Relaxed structures from a DFT study of Ir (Fm-3m); in uniaxial strain normal to (110)

They can include metastable forms, forms that only their symmetry keeps from distorting, and reference structures, such as a clean host or a free molecule. Many lattices were held, and may come from another functional.

The crystal (Ir), relaxed in r2SCAN with its uniaxial tensile strain held at 1.2% and no other strain:
{"group": "Immm", "cell": {"a": 2.718, "b": 2.75, "c": 3.843}, "sites": [["Ir", "2a", 0, 0, 0]]}

The crystal (Ir), relaxed in r2SCAN with its uniaxial tensile strain held at 3% and no other strain:
{"group": "Immm", "cell": {"a": 2.718, "b": 2.799, "c": 3.843}, "sites": [["Ir", "2a", 0, 0, 0]]}

The crystal (Ir), relaxed in r2SCAN with its uniaxial tensile strain held at 6% and no other strain:
{"group": "Immm", "cell": {"a": 2.718, "b": 2.881, "c": 3.843}, "sites": [["Ir", "2a", 0, 0, 0]]}

The crystal (Ir), relaxed in r2SCAN with its uniaxial tensile strain held at 9% and no other strain:
{"group": "Immm", "cell": {"a": 2.718, "b": 2.962, "c": 3.843}, "sites": [["Ir", "2a", 0, 0, 0]]}

The crystal (Ir), relaxed in r2SCAN with its uniaxial tensile strain held at 12% and no other strain:
{"group": "Immm", "cell": {"a": 2.718, "b": 3.044, "c": 3.843}, "sites": [["Ir", "2a", 0, 0, 0]]}

The crystal (Ir), relaxed in r2SCAN with its uniaxial tensile strain held at 15% and no other strain:
{"group": "Immm", "cell": {"a": 2.718, "b": 3.125, "c": 3.843}, "sites": [["Ir", "2a", 0, 0, 0]]}

The crystal (Ir), relaxed in r2SCAN with its uniaxial tensile strain held at 18% and no other strain:
{"group": "Immm", "cell": {"a": 2.718, "b": 3.207, "c": 3.843}, "sites": [["Ir", "2a", 0, 0, 0]]}

The crystal (Ir), relaxed in r2SCAN with its uniaxial tensile strain held at 21% and no other strain:
{"group": "Immm", "cell": {"a": 2.718, "b": 3.288, "c": 3.843}, "sites": [["Ir", "2a", 0, 0, 0]]}

The crystal (Ir), relaxed in PBEsol with its uniaxial tensile strain held at 1.2% and no other strain:
{"group": "Immm", "cell": {"a": 2.708, "b": 2.741, "c": 3.83}, "sites": [["Ir", "2a", 0, 0, 0]]}

The crystal (Ir), relaxed in PBEsol with its uniaxial tensile strain held at 3% and no other strain:
{"group": "Immm", "cell": {"a": 2.708, "b": 2.789, "c": 3.83}, "sites": [["Ir", "2a", 0, 0, 0]]}

The crystal (Ir), relaxed in PBEsol with its uniaxial tensile strain held at 6% and no other strain:
{"group": "Immm", "cell": {"a": 2.708, "b": 2.87, "c": 3.83}, "sites": [["Ir", "2a", 0, 0, 0]]}

The crystal (Ir), relaxed in PBEsol with its uniaxial tensile strain held at 9% and no other strain:
{"group": "Immm", "cell": {"a": 2.708, "b": 2.952, "c": 3.83}, "sites": [["Ir", "2a", 0, 0, 0]]}

The crystal (Ir), relaxed in PBEsol with its uniaxial tensile strain held at 12% and no other strain:
{"group": "Immm", "cell": {"a": 2.708, "b": 3.033, "c": 3.83}, "sites": [["Ir", "2a", 0, 0, 0]]}

The crystal (Ir), relaxed in PBEsol with its uniaxial tensile strain held at 15% and no other strain:
{"group": "Immm", "cell": {"a": 2.708, "b": 3.114, "c": 3.83}, "sites": [["Ir", "2a", 0, 0, 0]]}

The crystal (Ir), relaxed in PBEsol with its uniaxial tensile strain held at 18% and no other strain:
{"group": "Immm", "cell": {"a": 2.708, "b": 3.195, "c": 3.83}, "sites": [["Ir", "2a", 0, 0, 0]]}

The crystal (Ir), relaxed in PBEsol with its uniaxial tensile strain held at 21% and no other strain:
{"group": "Immm", "cell": {"a": 2.708, "b": 3.277, "c": 3.83}, "sites": [["Ir", "2a", 0, 0, 0]]}

The crystal (Ir), relaxed in RPBE with its uniaxial tensile strain held at 1.2% and no other strain:
{"group": "Immm", "cell": {"a": 2.747, "b": 2.78, "c": 3.885}, "sites": [["Ir", "2a", 0, 0, 0]]}

The crystal (Ir), relaxed in RPBE with its uniaxial tensile strain held at 3% and no other strain:
{"group": "Immm", "cell": {"a": 2.747, "b": 2.83, "c": 3.885}, "sites": [["Ir", "2a", 0, 0, 0]]}

The crystal (Ir), relaxed in RPBE with its uniaxial tensile strain held at 6% and no other strain:
{"group": "Immm", "cell": {"a": 2.747, "b": 2.912, "c": 3.885}, "sites": [["Ir", "2a", 0, 0, 0]]}

The crystal (Ir), relaxed in RPBE with its uniaxial tensile strain held at 9% and no other strain:
{"group": "Immm", "cell": {"a": 2.747, "b": 2.995, "c": 3.885}, "sites": [["Ir", "2a", 0, 0, 0]]}

The crystal (Ir), relaxed in RPBE with its uniaxial tensile strain held at 12% and no other strain:
{"group": "Immm", "cell": {"a": 2.747, "b": 3.077, "c": 3.885}, "sites": [["Ir", "2a", 0, 0, 0]]}

The crystal (Ir), relaxed in RPBE with its uniaxial tensile strain held at 15% and no other strain:
{"group": "Immm", "cell": {"a": 2.747, "b": 3.16, "c": 3.885}, "sites": [["Ir", "2a", 0, 0, 0]]}

The crystal (Ir), relaxed in RPBE with its uniaxial tensile strain held at 18% and no other strain:
{"group": "Immm", "cell": {"a": 2.747, "b": 3.242, "c": 3.885}, "sites": [["Ir", "2a", 0, 0, 0]]}

The crystal (Ir), relaxed in RPBE with its uniaxial tensile strain held at 21% and no other strain:
{"group": "Immm", "cell": {"a": 2.747, "b": 3.324, "c": 3.885}, "sites": [["Ir", "2a", 0, 0, 0]]}
